Relaxed structures: C2/m Al2O3(100) on Fm-3m RbCl(100)

5 cells of Al2O3(100) on 4 of RbCl(100), with [011] along [001]; the film is strained by +4.5% and +1.0% in the plane and −3.1% along its normal. The learned potential PET-MAD placed the film on the substrate, for up to three pairs of terminations. DFT then relaxed up to 6 Å on each side of the interface, with the rest of the substrate held and the rest of the film rigid, and the same atoms of each slab alone.

The interface (80 Al, 24 Cl, 120 O and 24 Rb atoms), relaxed in r2SCAN+rVV10:
248
Lattice="4.634 4.634 0 -9.268 9.268 0 0 0 53.76" pbc="T T F"
Cl -0.005 0.005 7.023
Rb -2.32 2.321 7.026
Rb 2.314 2.321 7.026
Cl -4.639 4.639 7.023
Cl -0.005 4.639 7.023
Rb -6.954 6.955 7.026
Rb -2.32 6.955 7.026
Cl -4.639 9.273 7.023
Rb 0.008 0.008 10.283
Cl -2.314 2.325 10.273
Cl 2.32 2.324 10.273
Rb -4.626 4.642 10.283
Rb 0.008 4.642 10.283
Cl -6.948 6.959 10.273
Cl -2.314 6.958 10.273
Rb -4.626 9.276 10.283
Cl 0 0 13.568
Rb -2.317 2.317 13.568
Rb 2.317 2.317 13.568
Cl -4.634 4.634 13.568
Cl 0 4.634 13.568
Rb -6.951 6.951 13.568
Rb -2.317 6.951 13.568
Cl -4.634 9.268 13.568
Rb 0 0 16.845
Cl -2.317 2.317 16.845
Cl 2.317 2.317 16.845
Rb -4.634 4.634 16.845
Rb 0 4.634 16.845
Cl -6.951 6.951 16.845
Cl -2.317 6.951 16.845
Rb -4.634 9.268 16.845
Cl -0.026 4.573 20.144
Rb -2.323 6.95 20.117
Rb 2.273 6.912 20.081
Rb -6.916 6.994 20.075
Cl -4.616 9.331 20.142
Cl -0.007 9.267 20.068
Cl -0.004 0.004 20.202
Rb 2.315 2.32 20.207
Cl 2.187 6.82 23.247
Cl -6.839 7.095 23.233
Cl -2.332 6.95 23.338
Rb -0.016 9.269 23.288
Rb -0.191 4.569 23.448
Rb -4.458 9.344 23.445
Rb -0.001 0.011 23.55
Cl 2.319 2.327 23.89
Al 2.306 2.321 26.437
O 0.626 3.362 26.363
O 3.061 4.16 26.387
O -3.455 5.027 26.39
O -0.262 6.097 26.368
O -4.387 7.815 26.384
O -1.195 8.885 26.373
O -7.712 9.752 26.369
O -5.277 10.549 26.381
O 2.112 6.906 26.485
O -6.762 7.004 26.464
Al 1.41 5.126 26.659
Al -5.121 6.035 26.666
Al 0.466 7.875 26.666
Al -6.066 8.783 26.658
Al -1.857 5.573 27.116
Al -2.786 8.341 27.116
Al -0.005 0.006 27.176
Al -0.92 2.805 27.161
Al -3.722 11.109 27.16
O -0.44 1.415 28.141
O -1.382 4.206 28.134
O -2.312 6.96 28.113
O -3.238 9.716 28.134
O -4.175 12.508 28.14
O 2.29 2.315 28.342
O 1.359 5.097 28.455
O -5.113 6.024 28.467
O 0.422 7.875 28.467
O -6.054 8.8 28.455
Al 1.867 3.689 29.354
Al -4.627 4.644 29.426
Al 0.938 6.494 29.418
Al -5.56 7.427 29.42
Al -6.495 10.23 29.354
Al -0.54 1.371 29.995
Al -1.465 4.158 29.992
Al -2.397 6.933 29.988
Al -3.333 9.707 29.993
Al -4.257 12.488 29.995
O -2.145 2.386 30.098
O 3.405 4.225 30.082
O -3.074 5.163 30.106
O -4.006 7.938 30.107
O -4.946 10.722 30.086
O 0.311 3.191 30.16
O -0.629 5.977 30.17
O -1.559 8.754 30.171
O -8.041 9.692 30.158
O -2.489 11.531 30.168
O -0.386 1.426 31.903
O -1.313 4.206 31.903
O -2.24 6.987 31.903
O -3.166 9.767 31.903
O -4.093 12.548 31.903
O 2.093 2.243 31.989
O 1.166 5.023 31.989
O -5.322 5.95 31.989
O 0.239 7.803 31.989
O -6.249 8.73 31.989
Al 0.473 3.248 32.061
Al -0.454 6.028 32.061
Al -6.942 6.955 32.061
Al -1.381 8.809 32.061
Al -7.869 9.735 32.061
Al -2.851 3.682 32.728
Al 2.71 5.535 32.728
Al -3.777 6.462 32.728
Al -4.704 9.242 32.728
Al -5.631 12.023 32.728
O 3.224 4.162 33.695
O -3.264 5.089 33.695
O 2.297 6.942 33.695
O -4.191 7.869 33.695
O -5.117 10.65 33.695
O 0.372 3.225 33.9
O -0.554 6.005 33.9
O -1.481 8.785 33.9
O -7.969 9.712 33.9
O -2.408 11.566 33.9
Al 0.884 1.851 34.867
Al -0.042 4.631 34.867
Al -0.969 7.412 34.867
Al -7.457 8.339 34.867
Al -1.896 10.192 34.867
Al 3.123 4.136 35.534
Al -3.365 5.063 35.534
Al 2.196 6.916 35.534
Al -4.292 7.843 35.534
Al -5.218 10.623 35.534
O 1.504 5.142 35.603
O -4.983 6.069 35.603
O 0.577 7.923 35.603
O -5.91 8.85 35.603
O -6.837 11.63 35.603
O -0.653 1.328 35.691
O -1.58 4.108 35.691
O -2.507 6.888 35.691
O -3.434 9.669 35.691
O -4.36 12.449 35.691
O -2.262 2.345 37.429
O 3.299 4.199 37.429
O -3.189 5.126 37.429
O -4.116 7.906 37.429
O -5.043 10.687 37.429
O 0.216 3.162 37.515
O -0.71 5.942 37.515
O -1.637 8.723 37.515
O -8.125 9.65 37.515
O -2.564 11.503 37.515
Al -0.477 1.387 37.587
Al -1.403 4.167 37.587
Al -2.33 6.947 37.587
Al -3.257 9.728 37.587
Al -4.184 12.508 37.587
Al 1.761 3.674 38.254
Al 0.834 6.455 38.254
Al -5.654 7.381 38.254
Al -0.093 9.235 38.254
Al -6.58 10.162 38.254
O 2.274 2.301 39.221
O 1.348 5.081 39.221
O -5.14 6.008 39.221
O 0.421 7.862 39.221
O -6.067 8.789 39.221
O -0.577 1.363 39.426
O -1.504 4.144 39.426
O -2.431 6.924 39.426
O -3.357 9.705 39.426
O -4.284 12.485 39.426
Al -0.992 2.77 40.393
Al 4.569 4.624 40.393
Al -1.919 5.551 40.393
Al -2.845 8.331 40.393
Al -3.772 11.112 40.393
Al 2.173 2.275 41.06
O 0.555 3.281 41.129
Al 1.247 5.055 41.06
Al -5.241 5.982 41.06
O -0.372 6.061 41.129
O -6.86 6.988 41.129
Al 0.32 7.836 41.06
Al -6.168 8.762 41.06
O -1.299 8.842 41.129
O -7.786 9.769 41.129
O 3.031 4.101 41.217
O -3.456 5.027 41.217
O 2.105 6.881 41.217
O -4.383 7.808 41.217
O -5.31 10.588 41.217
O 1.415 5.112 42.948
O -5.073 6.039 42.948
O 0.488 7.892 42.948
O -6 8.819 42.948
O -6.927 11.599 42.948
O -0.767 1.292 43.014
O -1.694 4.073 43.014
O -2.621 6.853 43.014
O -3.548 9.634 43.014
O -4.475 12.414 43.014
Al 3.187 4.155 43.134
Al -3.301 5.082 43.134
Al 2.26 6.935 43.134
Al -4.228 7.862 43.134
Al -5.154 10.643 43.134
Al 0.782 1.809 43.715
Al -0.145 4.589 43.715
Al -1.072 7.369 43.715
Al -7.559 8.296 43.715
Al -1.999 10.15 43.715
O 0.35 3.209 44.667
O -0.577 5.99 44.667
O -1.504 8.77 44.667
O -7.991 9.697 44.667
O -2.43 11.551 44.667
O 3.098 4.123 44.998
O -3.389 5.05 44.998
O 2.171 6.904 44.998
O -4.316 7.831 44.998
O -5.243 10.611 44.998
Al -2.915 3.664 45.992
Al 2.646 5.517 45.992
Al -3.842 6.444 45.992
Al -4.769 9.225 45.992
Al -5.696 12.005 45.992
Al 0.335 3.203 46.477
Al -0.591 5.984 46.477
Al -1.518 8.764 46.477
Al -8.006 9.691 46.477
Al -2.445 11.544 46.477
O -0.392 1.415 46.719
O 1.983 2.207 46.733
O -1.319 4.195 46.719
O 1.056 4.987 46.733
O -5.431 5.914 46.733
O -2.246 6.976 46.719
O 0.13 7.768 46.733
O -6.358 8.694 46.733
O -3.173 9.756 46.719
O -4.1 12.537 46.719

The strained slab of C2/m Al2O3(100) alone (80 Al and 120 O atoms), relaxed in r2SCAN+rVV10:
200
Lattice="4.634 4.634 0 -9.268 9.268 0 0 0 33.6" pbc="T T F"
O 0.656 3.316 6.631
O 3.037 4.11 6.648
O -3.451 5.036 6.648
O -0.271 6.096 6.631
O 2.11 6.89 6.648
O -6.758 7.023 6.631
O -4.378 7.816 6.648
O -1.198 8.877 6.63
O -7.685 9.804 6.631
O -5.305 10.597 6.648
Al 2.306 2.321 6.883
Al 1.379 5.102 6.883
Al -5.108 6.028 6.883
Al 0.453 7.882 6.883
Al -6.035 8.809 6.883
Al -0.004 0.006 7.371
Al -0.931 2.787 7.371
Al -1.858 5.567 7.371
Al -2.784 8.348 7.371
Al -3.711 11.128 7.371
O -0.456 1.4 8.366
O -1.382 4.181 8.366
O -2.309 6.961 8.366
O -3.236 9.742 8.366
O -4.162 12.522 8.366
O 2.289 2.316 8.692
O 1.362 5.096 8.692
O -5.125 6.023 8.692
O 0.436 7.876 8.692
O -6.052 8.803 8.692
Al 1.86 3.717 9.647
Al -4.627 4.644 9.647
Al 0.934 6.498 9.647
Al -5.554 7.425 9.647
Al -6.481 10.205 9.647
Al -0.543 1.372 10.229
Al -1.47 4.152 10.229
Al -2.396 6.932 10.229
Al -3.323 9.713 10.229
Al -4.25 12.493 10.229
O -2.15 2.381 10.339
O 3.411 4.234 10.339
O -3.077 5.161 10.339
O -4.003 7.942 10.339
O -4.93 10.722 10.339
O 0.299 3.195 10.408
O -0.628 5.975 10.408
O -1.555 8.756 10.408
O -8.043 9.682 10.408
O -2.482 11.536 10.408
O -0.386 1.426 12.144
O -1.313 4.206 12.144
O -2.24 6.987 12.144
O -3.167 9.767 12.144
O -4.094 12.547 12.144
O 2.092 2.243 12.23
O 1.165 5.023 12.23
O -5.322 5.95 12.23
O 0.239 7.803 12.23
O -6.249 8.73 12.23
Al 0.472 3.248 12.302
Al -0.455 6.028 12.302
Al -6.942 6.955 12.302
Al -1.381 8.808 12.302
Al -7.869 9.735 12.302
Al -2.851 3.682 12.969
Al 2.71 5.535 12.969
Al -3.778 6.462 12.969
Al -4.705 9.242 12.969
Al -5.631 12.023 12.969
O 3.223 4.162 13.936
O -3.264 5.089 13.936
O 2.297 6.942 13.936
O -4.191 7.869 13.936
O -5.118 10.65 13.936
O 0.372 3.224 14.141
O -0.555 6.005 14.141
O -1.482 8.785 14.141
O -7.969 9.712 14.141
O -2.408 11.566 14.141
Al 0.884 1.851 15.108
Al -0.043 4.631 15.108
Al -0.97 7.412 15.108
Al -7.457 8.339 15.108
Al -1.897 10.192 15.108
Al 3.122 4.136 15.775
Al -3.365 5.063 15.775
O 1.504 5.142 15.844
O -4.984 6.069 15.844
Al 2.195 6.916 15.775
Al -4.292 7.843 15.775
O 0.577 7.923 15.844
O -5.911 8.849 15.844
Al -5.219 10.623 15.775
O -6.837 11.63 15.844
O -0.654 1.328 15.932
O -1.58 4.108 15.932
O -2.507 6.888 15.932
O -3.434 9.669 15.932
O -4.361 12.449 15.932
O -2.263 2.345 17.67
O 3.298 4.199 17.67
O -3.189 5.126 17.67
O -4.116 7.906 17.67
O -5.043 10.686 17.67
Al -0.477 1.387 17.827
O 0.216 3.162 17.756
Al -1.404 4.167 17.827
O -0.711 5.942 17.756
Al -2.331 6.947 17.827
O -1.638 8.723 17.756
O -8.125 9.649 17.756
Al -3.258 9.728 17.827
O -2.564 11.503 17.756
Al -4.184 12.508 17.827
Al 1.76 3.674 18.494
Al 0.834 6.454 18.494
Al -5.654 7.381 18.494
Al -0.093 9.235 18.494
Al -6.581 10.162 18.494
O 2.274 2.301 19.462
O 1.347 5.081 19.462
O -5.14 6.008 19.462
O 0.42 7.862 19.462
O -6.067 8.789 19.462
O -0.577 1.363 19.666
O -1.504 4.144 19.666
O -2.431 6.924 19.666
O -3.358 9.705 19.666
O -4.285 12.485 19.666
Al -0.992 2.77 20.634
Al 4.569 4.624 20.634
Al -1.919 5.551 20.634
Al -2.846 8.331 20.634
Al -3.773 11.111 20.634
Al 2.173 2.275 21.3
Al 1.246 5.055 21.3
Al -5.241 5.982 21.3
Al 0.319 7.835 21.3
Al -6.168 8.762 21.3
O 0.554 3.281 21.37
O -0.372 6.061 21.37
O -6.86 6.988 21.37
O -1.299 8.842 21.37
O -7.787 9.769 21.37
O 3.031 4.1 21.458
O -3.457 5.027 21.458
O 2.104 6.881 21.458
O -4.383 7.808 21.458
O -5.31 10.588 21.458
O 1.414 5.112 23.189
O -5.073 6.038 23.189
O 0.487 7.892 23.189
O -6 8.819 23.189
O -6.927 11.599 23.189
O -0.768 1.292 23.255
O -1.695 4.073 23.255
O -2.621 6.853 23.255
O -3.548 9.633 23.255
O -4.475 12.414 23.255
Al 3.186 4.155 23.375
Al -3.301 5.082 23.375
Al 2.26 6.935 23.375
Al -4.228 7.862 23.375
Al -5.155 10.643 23.375
Al 0.781 1.808 23.956
Al -0.145 4.589 23.956
Al -1.072 7.369 23.956
Al -7.56 8.296 23.956
Al -1.999 10.15 23.956
O 0.35 3.209 24.908
O -0.577 5.99 24.908
O -1.504 8.77 24.908
O -7.992 9.697 24.908
O -2.431 11.55 24.908
O 3.098 4.123 25.239
O -3.39 5.05 25.239
O 2.171 6.904 25.239
O -4.317 7.83 25.239
O -5.243 10.611 25.239
Al -2.916 3.664 26.233
Al 2.645 5.517 26.233
Al -3.842 6.444 26.233
Al -4.769 9.224 26.233
Al -5.696 12.005 26.233
Al 0.335 3.203 26.718
Al -0.592 5.983 26.718
Al -1.519 8.764 26.718
Al -8.006 9.691 26.718
Al -2.445 11.544 26.718
O -0.393 1.415 26.96
O 1.983 2.207 26.974
O -1.319 4.195 26.96
O 1.056 4.987 26.974
O -5.432 5.914 26.974
O -2.246 6.976 26.96
O 0.129 7.767 26.974
O -6.358 8.694 26.974
O -3.173 9.756 26.96
O -4.1 12.536 26.96
